Relaxed structures from a DFT study of rutile TiO2 with 1 Al for Ti and 1 F for O in 8 formula units; lowest arrangement found, (101) film clamped to the lattice of MoO2

They can include metastable forms, forms that only their symmetry keeps from distorting, and reference structures, such as a clean host or a free molecule. Many lattices were held, and may come from another functional. Learned potentials proposed many of the starting structures, and made any amorphous part.

A crystal, started in the rutile structure (1 Al, 1 F, 15 O and 7 Ti atoms), relaxed in PBEsol while clamped as a (101) film:
24
Lattice="4.6879 4.9172 0.1255 4.6064 -4.7739 0.1189 -4.2541 -0.1373 -5.9067" pbc="T T T"
O -1.038 -1.583 -5.786
Ti 0.304 -0.204 -5.766
O 1.777 -3.298 -5.73
F 3.537 -1.573 -5.603
O -0.672 0.861 -4.376
Ti 2.652 2.338 -4.384
Al 2.563 -2.434 -4.256
O 1.176 -0.939 -4.282
O 4.004 0.944 -4.278
O 1.207 3.92 -4.318
O 1.559 -3.282 -2.904
Ti 0.002 -0.1 -2.911
O 1.599 1.545 -2.882
O 3.401 -1.5 -2.847
Ti 4.708 -0.182 -2.809
O 3.437 3.364 -2.768
Ti 2.231 -2.45 -1.483
Ti 2.458 2.313 -1.514
O 3.762 -3.88 -1.36
O 0.995 -0.864 -1.376
O 3.771 0.955 -1.378
O 5.612 -0.835 -1.276
Ti 4.813 -4.519 0.116
O 6.039 1.644 0.122

A crystal, started in the rutile structure (1 Al, 1 F, 15 O and 7 Ti atoms), relaxed in r2SCAN+rVV10 while clamped as a (101) film:
24
Lattice="4.6703 4.9085 0.1221 4.5973 -4.7877 0.1179 -4.2077 -0.1104 -5.9172" pbc="T T T"
Ti 0.577 -4.65 -5.785
O -0.998 -1.572 -5.799
Ti 0.393 -0.149 -5.768
O 1.804 -3.293 -5.74
F 3.57 -1.574 -5.605
O -0.645 0.875 -4.39
Ti 2.68 2.393 -4.404
Al 2.584 -2.436 -4.269
O 1.214 -0.932 -4.301
O 4.014 0.938 -4.292
O 1.231 3.926 -4.327
O 1.573 -3.279 -2.921
O 3.411 -1.51 -2.858
Ti 0.023 -0.07 -2.909
O 1.592 1.539 -2.882
Ti 4.698 -0.176 -2.808
O 3.443 3.355 -2.782
Ti 2.22 -2.443 -1.49
Ti 2.441 2.308 -1.521
O 3.755 -3.901 -1.367
O 0.998 -0.872 -1.382
O 3.768 0.942 -1.392
O 5.619 -0.845 -1.281
O 6.007 1.621 0.118

A crystal, started in the rutile structure (1 Al, 1 F, 15 O and 7 Ti atoms), relaxed in LDA while clamped as a (101) film:
24
Lattice="4.6223 4.8692 0.1162 4.5581 -4.7592 0.1113 -4.1449 -0.1034 -5.8523" pbc="T T T"
O 1.804 -3.271 -5.692
O -0.963 -1.556 -5.736
F 3.564 -1.557 -5.555
Ti 2.676 2.393 -4.359
O -0.625 0.874 -4.346
O 1.233 3.889 -4.275
Al 2.574 -2.426 -4.225
O 1.215 -0.924 -4.239
O 3.985 0.926 -4.249
O 1.552 -3.282 -2.889
Ti 0.1 -0.08 -2.905
O 1.569 1.513 -2.851
O 3.387 -1.502 -2.815
Ti 4.676 -0.155 -2.802
O 3.418 3.325 -2.752
Ti 2.25 -2.464 -1.473
Ti 2.397 2.324 -1.51
O 3.718 -3.872 -1.358
O 0.996 -0.871 -1.357
O 3.733 0.934 -1.371
O 5.579 -0.847 -1.263
Ti 4.737 -4.529 0.102
Ti 4.549 0.001 0.112
O 5.943 1.592 0.115
